Relaxed structures from a DFT study of these cases:
- MoCl5 adsorbed on a full inhibitor layer of butylamine (bound by BuNH2 → C4H11N*; 1.7 per nm²) on amorphous Si3N4 with 4.3 NH2 and 4.3 NH per nm²
- the reaction N-H* + MoCl5 → N-MoCl4* + HCl at a full inhibitor layer of butylamine (bound by BuNH2 → C4H11N*; 1.7 per nm²) on amorphous Si3N4 with 4.3 NH2 and 4.3 NH per nm²
- the reaction [C4H11N]* + MoCl5 → [C4H11N]·MoCl5 at a full inhibitor layer of butylamine (bound by BuNH2 → C4H11N*; 1.7 per nm²) on amorphous Si3N4 with 4.3 NH2 and 4.3 NH per nm²
- MoCl5 adsorbed on a full inhibitor layer of butylamine (bound by BuNH2 → C4H11N*; 1.7 per nm²), less one molecule per cell, on amorphous Si3N4 with 4.3 NH2 and 4.3 NH per nm²
- the reaction N-H* + MoCl5 → N-MoCl4* + HCl at a full inhibitor layer of butylamine (bound by BuNH2 → C4H11N*; 1.7 per nm²), less one molecule per cell, on amorphous Si3N4 with 4.3 NH2 and 4.3 NH per nm²
- the reaction [C4H11N]* + MoCl5 → [C4H11N]·MoCl5 at a full inhibitor layer of butylamine (bound by BuNH2 → C4H11N*; 1.7 per nm²), less one molecule per cell, on amorphous Si3N4 with 4.3 NH2 and 4.3 NH per nm²

They can include metastable forms and reference structures, such as a clean host or a free molecule. Learned potentials proposed many of the starting structures, and made any amorphous part.

A slab (C8Cl4H49MoN48Si31, net moment 1 μB), relaxed in r2SCAN+rVV10 with the first 39 atoms held:
141
Lattice="10.7284 0 0 0.5929 10.8538 0 0 0 27.5" pbc="T T F"
H 2.188 4.547 6
H 5.754 2.33 6.18
H 10.494 4.261 6.169
H 3.997 7.335 6.398
H 6.981 8.052 6.417
H 3.483 2.948 6.589
H 6.258 10.457 6.727
H 5.228 4.859 6.786
Si 1.007 4.577 6.898
H 1.956 8.568 7.009
H 10.335 1.802 7.178
N 3.734 6.919 7.282
Si 5.192 1.868 7.478
N 3.711 2.662 7.536
N 8.811 6.255 7.483
H 2.967 10.382 7.474
N 5.474 0.144 7.553
H 8.732 0.884 7.605
H 11.187 8.916 7.608
N 0.959 6.191 7.706
Si 7.428 7.49 7.714
N 8.138 0.096 7.828
Si 4.791 5.75 7.882
Si 2.231 7.385 7.867
N 10.335 8.554 8.019
N 1.193 3.546 8.275
Si 10.277 6.88 8.401
N 3.258 10.443 8.433
Si 10.619 2.415 8.501
N 6.178 6.616 8.522
Si 6.697 0.455 8.707
N 6.376 2.136 8.839
Si 2.889 3.427 8.774
Si 9.291 9.658 8.783
Si 8.696 4.95 8.914
N 7.897 8.588 8.904
N 9.094 3.269 8.985
N 3.942 4.813 9.137
N 2.371 7.853 9.543
Si 2.207 0.783 9.607
N 0.487 1.076 9.569
Si 3.495 9.25 9.632
Si 7.538 2.994 9.783
N 9.818 5.957 9.771
N 7.284 4.708 9.922
N 3.046 2.234 10.015
N 5.021 8.687 10.064
Si 6.718 8.962 10.111
Si 6.457 6.208 10.226
N 7.057 10.656 10.29
N 9.637 10.382 10.415
Si 3.947 5.036 10.846
N 3.235 10.513 10.824
Si 10.563 0.111 10.957
Si 1.962 7.037 11.142
N 8.112 2.124 11.179
N 5.039 6.242 11.238
N 7.053 7.623 11.168
Si 7.764 0.388 11.264
N 2.321 5.307 11.308
Si 10.038 5.677 11.421
N 4.623 3.698 11.616
Si 4.744 7.897 11.647
Si 3.621 2.373 11.669
N 10.58 4.029 11.708
N 11.09 7.015 11.809
N 0.885 9.559 11.97
Si 9.538 2.671 12.149
N 3.046 7.939 12.177
N 10.538 1.229 12.281
Si 4.129 10.576 12.293
N 4.522 1.098 12.4
H 5.241 3.834 12.409
Si 1.449 4.194 12.406
N 8.651 5.804 12.383
N 2.19 2.622 12.63
Si 7.875 7.298 12.679
Si 10.499 8.392 12.747
N 5.156 9.231 12.718
H 6.139 9.489 12.709
N 7.27 0.266 12.913
H 8.479 5.041 13.027
N 8.898 8.544 13.068
Si 1.263 1.307 13.303
Si 2.224 9.054 13.334
H 8.157 10.206 13.323
Si 5.904 1.159 13.433
N 2.822 10.709 13.418
N 8.992 3.135 13.729
H 6.105 6.172 13.748
N 6.68 6.991 13.911
N 6.139 2.739 13.985
H 7.042 3.2 13.982
N 1.298 4.81 13.992
N 0.808 8.527 14.118
H 9.705 3.656 14.237
H 1.053 5.775 14.158
H 8.662 2.393 14.336
H 4.316 8.712 14.475
H 5.478 3.12 14.649
H 3.477 6.508 14.554
H 1.869 4.435 14.736
H 5.735 10.132 14.72
H 7.057 6.931 14.849
H 10.317 1.364 14.876
N 0.581 1.592 14.873
N 3.372 8.561 14.851
N 5.459 0.216 14.975
H 0.634 8.307 15.085
H 7.614 9.035 15.152
H 4.648 0.707 15.404
C 3.334 7.185 15.4
H 7.437 0.677 15.607
H 3.213 9.247 15.594
H 4.825 4.992 15.746
H 2.338 6.992 15.804
Cl 3.42 2.306 15.919
H 9.282 7.342 15.884
C 6.592 0.096 15.976
H 5.333 7.415 16.106
C 7.569 9.492 16.146
H 9.684 9.805 16.225
C 4.402 6.96 16.457
Mo 1.134 1.866 16.667
C 4.634 5.478 16.712
H 6.786 8.974 16.714
C 8.924 9.273 16.806
H 6.26 0.559 16.906
C 9.271 7.792 16.883
H 3.719 5.017 17.092
Cl 9.588 1.599 17.312
H 6.734 5.587 17.254
H 10.252 7.635 17.337
Cl 1.075 4.048 17.432
H 4.128 7.472 17.387
H 8.548 7.242 17.49
Cl 2.417 10.692 17.573
C 5.793 5.203 17.657
H 5.919 4.133 17.826
H 8.946 9.722 17.802
H 5.63 5.676 18.628

A slab (C8H50N48Si31), relaxed in r2SCAN+rVV10 with the first 39 atoms held:
137
Lattice="10.7284 0 0 0.5929 10.8538 0 0 0 27.5" pbc="T T F"
H 2.188 4.547 6
H 5.754 2.33 6.18
H 10.494 4.261 6.169
H 3.997 7.335 6.398
H 6.981 8.052 6.417
H 3.483 2.948 6.589
H 6.258 10.457 6.727
H 5.228 4.859 6.786
Si 1.007 4.577 6.898
H 1.956 8.568 7.009
H 10.335 1.802 7.178
N 3.734 6.919 7.282
Si 5.192 1.868 7.478
N 3.711 2.662 7.536
N 8.811 6.255 7.483
H 2.967 10.382 7.474
N 5.474 0.144 7.553
H 8.732 0.884 7.605
H 11.187 8.916 7.608
N 0.959 6.191 7.706
Si 7.428 7.49 7.714
N 8.138 0.096 7.828
Si 4.791 5.75 7.882
Si 2.231 7.385 7.867
N 10.335 8.554 8.019
N 1.193 3.546 8.275
Si 10.277 6.88 8.401
N 3.258 10.443 8.433
Si 10.619 2.415 8.501
N 6.178 6.616 8.522
Si 6.697 0.455 8.707
N 6.376 2.136 8.839
Si 2.889 3.427 8.774
Si 9.291 9.658 8.783
Si 8.696 4.95 8.914
N 7.897 8.588 8.904
N 9.094 3.269 8.985
N 3.942 4.813 9.137
N 2.371 7.853 9.543
Si 2.188 0.784 9.605
N 0.477 1.083 9.582
Si 3.482 9.255 9.633
Si 7.553 2.986 9.766
N 9.802 5.961 9.776
N 7.279 4.703 9.937
N 3.055 2.23 10.005
N 5.015 8.691 10.04
Si 6.709 8.97 10.098
Si 6.46 6.22 10.221
N 7.043 10.663 10.285
N 9.627 10.394 10.412
Si 3.924 5.061 10.85
N 3.244 10.527 10.824
Si 10.568 0.06 11.008
Si 1.924 7.071 11.139
Si 7.765 0.385 11.246
N 8.089 2.13 11.18
N 5.039 6.252 11.221
N 7.044 7.638 11.169
N 2.308 5.315 11.315
Si 10.009 5.687 11.433
Si 4.72 7.908 11.614
Si 3.594 2.385 11.66
H 5.552 3.641 11.659
N 10.535 4.039 11.704
N 4.552 3.759 11.753
N 11.073 6.972 11.836
N 0.91 9.53 11.903
Si 9.533 2.658 12.142
N 3.051 7.939 12.16
N 10.527 1.252 12.293
Si 4.117 10.586 12.289
N 4.515 1.117 12.386
Si 1.411 4.195 12.358
N 8.635 5.836 12.424
N 2.173 2.645 12.606
H 6.134 9.511 12.614
Si 7.885 7.356 12.674
Si 10.529 8.435 12.693
N 5.157 9.241 12.688
N 7.269 0.218 12.891
H 8.329 5.031 12.953
N 8.921 8.589 13.031
Si 2.133 9.116 13.199
H 8.185 10.116 13.236
Si 1.236 1.321 13.312
Si 5.916 1.116 13.379
N 2.837 10.728 13.457
N 8.982 3.081 13.75
H 5.461 3.337 13.771
H 6.064 6.39 13.821
H 7.09 3.03 14.036
N 1.228 4.77 13.997
H 0.939 5.742 14.049
N 6.734 7.136 13.986
N 6.14 2.644 14.063
N 0.808 8.557 14.115
H 9.622 3.749 14.173
H 8.977 2.261 14.349
H 3.553 6.482 14.338
H 4.348 8.672 14.426
H 2.072 4.658 14.546
H 6.072 9.93 14.637
H 7.235 6.906 14.837
N 3.423 8.476 14.823
N 5.4 0.067 14.891
N 0.769 1.685 14.937
H 0.808 7.921 14.894
H 4.397 0.23 15.022
H 0.694 2.673 15.152
C 3.368 7.072 15.241
H 8.101 0.361 15.251
H 1.33 1.223 15.638
H 4.559 4.685 15.57
H 2.349 6.842 15.561
H 3.247 9.104 15.601
H 8.194 9.641 15.793
H 5.342 7.032 16.072
C 8.18 10.702 16.067
C 6.149 0.327 16.163
H 6.091 1.402 16.333
C 4.343 6.678 16.341
C 4.368 5.165 16.537
H 9.146 2.023 16.855
H 3.376 4.823 16.857
H 6.22 10.66 16.972
H 6.422 4.973 17.197
H 4.069 7.172 17.282
H 9.921 10.425 17.26
C 8.363 0.073 17.362
C 5.419 4.701 17.535
C 8.6 1.548 17.673
H 5.397 3.616 17.656
H 7.666 2.096 17.818
H 8.437 10.443 18.198
H 5.262 5.152 18.518
H 9.191 1.668 18.583

A slab (C8Cl5H50MoN48Si31, net moment 1 μB), relaxed in r2SCAN+rVV10 with the first 39 atoms held:
143
Lattice="10.7284 0 0 0.5929 10.8538 0 0 0 27.5" pbc="T T F"
H 2.188 4.547 6
H 5.754 2.33 6.18
H 10.494 4.261 6.169
H 3.997 7.335 6.398
H 6.981 8.052 6.417
H 3.483 2.948 6.589
H 6.258 10.457 6.727
H 5.228 4.859 6.786
Si 1.007 4.577 6.898
H 1.956 8.568 7.009
H 10.335 1.802 7.178
N 3.734 6.919 7.282
Si 5.192 1.868 7.478
N 3.711 2.662 7.536
N 8.811 6.255 7.483
H 2.967 10.382 7.474
N 5.474 0.144 7.553
H 8.732 0.884 7.605
H 11.187 8.916 7.608
N 0.959 6.191 7.706
Si 7.428 7.49 7.714
N 8.138 0.096 7.828
Si 4.791 5.75 7.882
Si 2.231 7.385 7.867
N 10.335 8.554 8.019
N 1.193 3.546 8.275
Si 10.277 6.88 8.401
N 3.258 10.443 8.433
Si 10.619 2.415 8.501
N 6.178 6.616 8.522
Si 6.697 0.455 8.707
N 6.376 2.136 8.839
Si 2.889 3.427 8.774
Si 9.291 9.658 8.783
Si 8.696 4.95 8.914
N 7.897 8.588 8.904
N 9.094 3.269 8.985
N 3.942 4.813 9.137
N 2.371 7.853 9.543
Si 2.212 0.779 9.619
N 0.49 1.078 9.567
Si 3.506 9.246 9.632
Si 7.536 2.999 9.783
N 9.802 5.963 9.776
N 7.287 4.713 9.928
N 3.055 2.232 10.016
N 5.03 8.664 10.046
Si 6.718 8.97 10.113
Si 6.47 6.217 10.234
N 7.023 10.668 10.289
N 9.593 10.433 10.388
Si 3.972 5.024 10.85
N 3.297 10.518 10.831
Si 10.53 0.111 10.942
Si 1.965 7.01 11.113
Si 7.738 0.408 11.25
N 8.096 2.14 11.186
N 7.065 7.642 11.19
N 2.346 5.284 11.313
N 5.058 6.237 11.256
Si 10.021 5.661 11.425
N 4.645 3.681 11.617
Si 4.745 7.9 11.635
Si 3.628 2.366 11.674
N 10.558 4.021 11.687
N 0.384 6.939 11.807
N 0.853 9.518 11.75
Si 9.54 2.657 12.148
N 3.054 7.942 12.135
N 10.539 1.238 12.273
H 5.335 3.801 12.347
Si 4.166 10.568 12.324
Si 1.431 4.18 12.373
N 8.645 5.824 12.414
N 4.523 1.108 12.463
N 2.19 2.622 12.616
Si 7.917 7.352 12.697
Si 10.567 8.37 12.656
N 5.154 9.206 12.729
H 6.139 9.445 12.749
N 7.277 0.249 12.899
Si 2.078 9.197 12.92
H 8.432 5.062 13.044
N 8.987 8.579 13.031
Si 1.246 1.306 13.319
H 8.204 10.195 13.293
N 2.81 10.677 13.407
Si 5.929 1.124 13.455
N 9.033 3.079 13.764
H 6.079 6.494 13.92
N 6.2 2.695 14
N 1.214 4.756 13.991
N 6.8 7.197 14.025
N 0.999 8.43 14.012
H 7.144 3.081 14.055
H 1 5.741 14.117
H 9.705 3.718 14.186
H 8.971 2.264 14.368
H 5.505 3.207 14.522
H 1.943 4.488 14.637
H 3.323 6.322 14.559
H 6.191 9.958 14.763
N 0.78 1.58 14.937
H 7.254 7.063 14.921
H 0.716 8.885 14.871
N 5.54 0.105 14.983
H 0.569 2.517 15.246
H 8.366 0.105 15.275
H 4.565 0.228 15.298
H 3.115 8.42 15.397
H 5.332 5.351 15.451
H 1.309 1.079 15.641
C 3.46 6.427 15.64
H 4.7 8.065 15.559
H 3.722 3.507 15.679
N 3.773 7.85 15.927
H 8.229 9.497 15.918
H 2.498 6.227 16.116
C 8.366 10.568 16.109
C 6.421 0.394 16.176
H 6.521 1.474 16.224
C 4.52 5.475 16.177
C 3.968 4.106 16.57
H 9.361 1.846 16.873
Cl 3.619 10.785 16.906
H 5.942 3.325 17.009
H 5.872 0.055 17.055
H 3.025 4.244 17.109
H 4.976 5.915 17.064
H 10.072 10.216 17.347
C 9.134 10.77 17.414
C 4.95 3.366 17.468
Cl 1.361 8.469 17.501
C 8.85 1.378 17.72
H 4.624 2.348 17.684
H 7.949 1.956 17.937
Cl 5.91 8.447 17.879
Mo 3.589 8.663 18.066
H 8.57 10.325 18.24
H 5.056 3.899 18.414
H 9.505 1.463 18.588
Cl 3.429 6.579 19.071
Cl 3.588 9.748 20.043

A molecule (C4Cl5H11MoN, net moment 1 μB), relaxed in r2SCAN+rVV10:
22
C4Cl5H11MoN
C 1.74 -2.885 -0.139
C 0.643 -2.048 -0.781
C 0.703 -0.588 -0.349
C -0.386 0.236 -1.005
N -0.385 1.639 -0.512
H 2.729 -2.511 -0.411
H 1.663 -2.858 0.95
H 1.68 -3.928 -0.452
H 0.718 -2.111 -1.872
H -0.338 -2.456 -0.515
H 1.683 -0.167 -0.605
H 0.606 -0.526 0.738
H -0.246 0.246 -2.09
H -1.372 -0.183 -0.799
H -0.848 2.242 -1.185
H 0.573 1.973 -0.438
Mo -1.441 2.262 1.433
Cl -2.596 3.081 3.177
Cl -3.224 2.135 -0.024
Cl 0.698 2.05 2.259
Cl -1.763 0.032 1.987
Cl -0.838 4.365 0.632

A slab (C4Cl5H39MoN47Si31, net moment 1 μB), relaxed in r2SCAN+rVV10 with the first 39 atoms held:
127
Lattice="10.7284 0 0 0.5929 10.8538 0 0 0 27.5" pbc="T T F"
H 2.188 4.547 6
H 5.754 2.33 6.18
H 10.494 4.261 6.169
H 3.997 7.335 6.398
H 6.981 8.052 6.417
H 3.483 2.948 6.589
H 6.258 10.457 6.727
H 5.228 4.859 6.786
Si 1.007 4.577 6.898
H 1.956 8.568 7.009
H 10.335 1.802 7.178
N 3.734 6.919 7.282
Si 5.192 1.868 7.478
N 3.711 2.662 7.536
N 8.811 6.255 7.483
H 2.967 10.382 7.474
N 5.474 0.144 7.553
H 8.732 0.884 7.605
H 11.187 8.916 7.608
N 0.959 6.191 7.706
Si 7.428 7.49 7.714
N 8.138 0.096 7.828
Si 4.791 5.75 7.882
Si 2.231 7.385 7.867
N 10.335 8.554 8.019
N 1.193 3.546 8.275
Si 10.277 6.88 8.401
N 3.258 10.443 8.433
Si 10.619 2.415 8.501
N 6.178 6.616 8.522
Si 6.697 0.455 8.707
N 6.376 2.136 8.839
Si 2.889 3.427 8.774
Si 9.291 9.658 8.783
Si 8.696 4.95 8.914
N 7.897 8.588 8.904
N 9.094 3.269 8.985
N 3.942 4.813 9.137
N 2.371 7.853 9.543
Si 2.207 0.778 9.615
N 0.485 1.08 9.579
Si 3.507 9.243 9.627
Si 7.537 2.997 9.786
N 9.814 5.955 9.771
N 7.285 4.712 9.923
N 3.054 2.233 10.012
N 5.03 8.662 10.046
Si 6.718 8.966 10.114
Si 6.468 6.216 10.231
N 7.022 10.666 10.292
N 9.585 10.434 10.401
Si 3.97 5.037 10.845
N 3.297 10.516 10.817
Si 10.525 0.104 10.956
Si 1.959 7.034 11.129
N 8.099 2.137 11.193
N 7.068 7.63 11.176
Si 7.725 0.403 11.271
N 2.348 5.302 11.314
N 5.055 6.244 11.254
Si 10.033 5.663 11.422
N 4.663 3.694 11.6
Si 4.743 7.904 11.644
Si 3.653 2.375 11.651
N 10.576 4.023 11.707
N 11.105 6.947 11.823
N 0.855 9.524 11.769
N 3.056 7.961 12.146
Si 9.543 2.666 12.15
N 10.544 1.244 12.296
Si 4.187 10.578 12.286
N 4.547 1.115 12.408
H 5.273 3.846 12.393
Si 1.453 4.195 12.374
N 8.648 5.803 12.39
N 2.222 2.637 12.612
Si 7.9 7.313 12.687
Si 10.555 8.393 12.671
N 5.17 9.221 12.715
H 6.158 9.448 12.75
N 7.254 0.259 12.933
Si 2.081 9.217 12.948
H 8.401 5.024 12.985
N 8.956 8.555 13.015
Si 1.296 1.318 13.258
H 8.176 10.21 13.333
N 2.839 10.715 13.38
Si 5.897 1.14 13.478
N 8.975 3.117 13.733
H 6.044 6.393 13.876
H 7.062 3.165 13.992
N 1.261 4.734 14.003
N 6.764 7.095 13.972
N 0.931 8.595 14.02
N 6.17 2.688 14.079
H 9.586 3.752 14.236
H 0.872 5.656 14.155
H 8.704 2.356 14.344
H 2.04 4.589 14.635
H 5.545 10.1 14.649
H 5.494 3.147 14.672
H 0.541 2.777 14.838
N 5.249 0.185 14.949
N 0.749 1.773 14.904
H 7.139 7.069 14.91
H 1.009 8.085 14.883
H 10.584 1.304 15.057
H 4.375 0.657 15.227
H 7.585 9.2 15.254
H 8.716 10.489 15.576
Cl 3.473 2.707 16.019
C 7.853 9.96 15.994
C 6.088 0.054 16.192
H 9.238 7.592 16.306
H 6.402 1.058 16.478
Cl 2.947 10.482 16.555
H 10.326 8.904 16.765
H 6.007 10.533 16.966
Mo 1.543 1.75 17.05
Cl 0.605 3.883 17.122
C 9.449 8.335 17.082
C 8.259 9.262 17.287
Cl 10.187 0.833 17.535
H 7.401 8.694 17.666
H 9.704 7.803 17.999
H 8.498 10.006 18.053
Cl 2.328 1.814 19.156

A slab (C4Cl5H39MoN47Si31, net moment 1 μB), relaxed in r2SCAN+rVV10 with the first 39 atoms held:
127
Lattice="10.7284 0 0 0.5929 10.8538 0 0 0 27.5" pbc="T T F"
H 2.188 4.547 6
H 5.754 2.33 6.18
H 10.494 4.261 6.169
H 3.997 7.335 6.398
H 6.981 8.052 6.417
H 3.483 2.948 6.589
H 6.258 10.457 6.727
H 5.228 4.859 6.786
Si 1.007 4.577 6.898
H 1.956 8.568 7.009
H 10.335 1.802 7.178
N 3.734 6.919 7.282
Si 5.192 1.868 7.478
N 3.711 2.662 7.536
N 8.811 6.255 7.483
H 2.967 10.382 7.474
N 5.474 0.144 7.553
H 8.732 0.884 7.605
H 11.187 8.916 7.608
N 0.959 6.191 7.706
Si 7.428 7.49 7.714
N 8.138 0.096 7.828
Si 4.791 5.75 7.882
Si 2.231 7.385 7.867
N 10.335 8.554 8.019
N 1.193 3.546 8.275
Si 10.277 6.88 8.401
N 3.258 10.443 8.433
Si 10.619 2.415 8.501
N 6.178 6.616 8.522
Si 6.697 0.455 8.707
N 6.376 2.136 8.839
Si 2.889 3.427 8.774
Si 9.291 9.658 8.783
Si 8.696 4.95 8.914
N 7.897 8.588 8.904
N 9.094 3.269 8.985
N 3.942 4.813 9.137
N 2.371 7.853 9.543
Si 2.217 0.782 9.614
N 0.492 1.082 9.554
Si 3.507 9.248 9.626
Si 7.532 2.998 9.787
N 9.811 5.946 9.784
N 7.292 4.715 9.936
N 3.048 2.242 10.02
N 5.028 8.658 10.034
Si 6.709 8.973 10.106
Si 6.465 6.214 10.227
N 7.019 10.666 10.291
N 9.582 10.443 10.39
N 3.315 10.523 10.812
Si 10.527 0.134 10.923
Si 3.981 5.027 10.851
Si 1.978 7.037 11.114
N 8.093 2.14 11.183
N 5.054 6.25 11.239
N 7.063 7.635 11.175
Si 7.719 0.41 11.271
N 2.368 5.307 11.356
Si 10.032 5.68 11.449
N 4.68 3.68 11.593
Si 4.728 7.905 11.629
Si 3.639 2.38 11.669
N 0.903 9.55 11.688
N 10.584 4.055 11.813
N 0.392 6.965 11.78
N 3.053 7.969 12.141
Si 9.529 2.664 12.161
N 10.534 1.253 12.251
Si 4.183 10.578 12.292
N 4.537 1.115 12.414
H 5.2 3.881 12.441
Si 1.487 4.208 12.421
N 8.678 5.868 12.47
N 2.213 2.649 12.641
Si 10.595 8.439 12.552
Si 7.905 7.379 12.676
N 5.176 9.212 12.701
H 6.16 9.459 12.709
N 8.984 8.657 12.815
N 7.232 0.285 12.929
Si 2.083 9.248 12.924
H 8.43 5.073 13.05
Si 1.242 1.33 13.289
H 8.166 10.26 13.347
N 2.845 10.721 13.386
Si 5.869 1.142 13.497
N 8.878 3.068 13.716
H 1.463 6.009 13.908
N 0.882 8.637 13.948
H 6.943 3.218 14.038
H 8.454 2.244 14.134
N 1.417 4.999 14.063
H 5.978 7.039 14.115
N 6.926 7.389 14.094
N 6.12 2.647 14.181
H 9.622 3.325 14.358
H 0.491 4.846 14.459
Cl 4.326 5.421 14.488
H 5.37 3.114 14.674
H 5.767 9.969 14.659
N 0.569 1.744 14.797
H 0.946 8.13 14.818
N 5.271 0.098 14.948
H 7.405 7.049 14.92
H 4.313 0.416 15.143
H 10.493 1.19 15.062
H 8.049 0.218 15.425
H 1.19 1.862 15.585
H 7.975 9.461 15.598
Cl 3.375 2.559 15.916
Mo 2.715 4.888 16.071
C 8.038 10.441 16.086
C 6.053 0.169 16.233
Cl 2.178 7.151 16.401
H 6.075 1.217 16.531
H 10.755 10.17 16.601
Cl 0.677 4.254 16.947
H 9.994 8.612 16.886
H 6.075 10.465 16.978
C 10.102 9.623 17.286
C 8.746 10.301 17.429
H 8.271 0.436 17.885
Cl 3.998 4.984 17.945
H 8.116 9.721 18.112
H 10.615 9.545 18.245

A slab (C4Cl5H39MoN47Si31, net moment 1 μB), relaxed in r2SCAN+rVV10 with the first 39 atoms held:
127
Lattice="10.7284 0 0 0.5929 10.8538 0 0 0 27.5" pbc="T T F"
H 2.188 4.547 6
H 5.754 2.33 6.18
H 10.494 4.261 6.169
H 3.997 7.335 6.398
H 6.981 8.052 6.417
H 3.483 2.948 6.589
H 6.258 10.457 6.727
H 5.228 4.859 6.786
Si 1.007 4.577 6.898
H 1.956 8.568 7.009
H 10.335 1.802 7.178
N 3.734 6.919 7.282
Si 5.192 1.868 7.478
N 3.711 2.662 7.536
N 8.811 6.255 7.483
H 2.967 10.382 7.474
N 5.474 0.144 7.553
H 8.732 0.884 7.605
H 11.187 8.916 7.608
N 0.959 6.191 7.706
Si 7.428 7.49 7.714
N 8.138 0.096 7.828
Si 4.791 5.75 7.882
Si 2.231 7.385 7.867
N 10.335 8.554 8.019
N 1.193 3.546 8.275
Si 10.277 6.88 8.401
N 3.258 10.443 8.433
Si 10.619 2.415 8.501
N 6.178 6.616 8.522
Si 6.697 0.455 8.707
N 6.376 2.136 8.839
Si 2.889 3.427 8.774
Si 9.291 9.658 8.783
Si 8.696 4.95 8.914
N 7.897 8.588 8.904
N 9.094 3.269 8.985
N 3.942 4.813 9.137
N 2.371 7.853 9.543
Si 2.208 0.778 9.613
N 0.486 1.08 9.577
Si 3.507 9.242 9.626
Si 7.535 2.999 9.784
N 9.814 5.955 9.775
N 7.286 4.713 9.923
N 3.057 2.233 10.01
N 5.03 8.663 10.046
Si 6.719 8.967 10.115
Si 6.471 6.219 10.235
N 7.021 10.667 10.291
N 9.586 10.433 10.398
Si 3.97 5.038 10.845
N 3.296 10.516 10.815
Si 10.524 0.104 10.952
Si 1.955 7.035 11.131
N 8.098 2.142 11.19
N 7.069 7.636 11.182
Si 7.728 0.408 11.262
N 2.347 5.303 11.32
N 5.057 6.243 11.254
Si 10.023 5.672 11.432
Si 3.656 2.373 11.65
N 4.663 3.694 11.601
Si 4.746 7.901 11.642
N 10.568 4.032 11.733
N 11.099 6.953 11.829
N 0.854 9.525 11.771
N 3.057 7.96 12.144
Si 9.534 2.667 12.155
N 10.541 1.246 12.29
Si 4.186 10.577 12.281
N 4.547 1.112 12.41
H 5.272 3.853 12.394
Si 1.453 4.194 12.378
N 8.635 5.817 12.4
N 2.224 2.635 12.608
Si 7.901 7.336 12.702
Si 10.55 8.401 12.682
N 5.164 9.219 12.715
H 6.153 9.438 12.76
N 7.269 0.26 12.921
Si 2.083 9.214 12.943
H 8.415 5.048 13.018
N 8.959 8.572 13.045
Si 1.293 1.313 13.245
H 8.199 10.197 13.3
N 2.837 10.714 13.369
Si 5.901 1.119 13.471
N 8.954 3.098 13.737
H 7.01 3.171 14.034
N 1.28 4.718 14.023
H 6.065 6.446 13.988
N 6.782 7.156 14.001
N 0.941 8.591 14.02
N 6.142 2.655 14.118
H 0.855 5.625 14.178
H 8.639 2.329 14.316
H 9.58 3.69 14.272
H 2.1 4.634 14.614
H 5.469 10.092 14.609
H 5.433 3.097 14.685
H 0.734 2.823 14.846
N 5.355 0.091 14.933
N 0.759 1.792 14.886
H 7.156 7.269 14.932
H 1.007 8.127 14.909
H 10.519 1.493 14.988
H 7.763 9.956 15.293
H 4.647 0.628 15.455
C 7.047 10.54 15.871
H 6.95 0.599 16.209
Cl 3.47 2.511 16.175
H 8.967 8.498 16.365
Cl 2.924 10.308 16.427
H 5.922 8.895 16.659
Mo 1.459 1.503 17.016
C 6.508 9.74 17.042
H 7.911 7.262 17.071
Cl 0.474 3.603 17.248
Cl 10.126 0.436 17.289
C 8.502 8.156 17.293
H 5.818 10.363 17.619
C 7.633 9.229 17.941
H 9.308 7.853 17.963
H 8.256 10.075 18.246
H 7.19 8.831 18.857
Cl 2.133 1.49 19.174
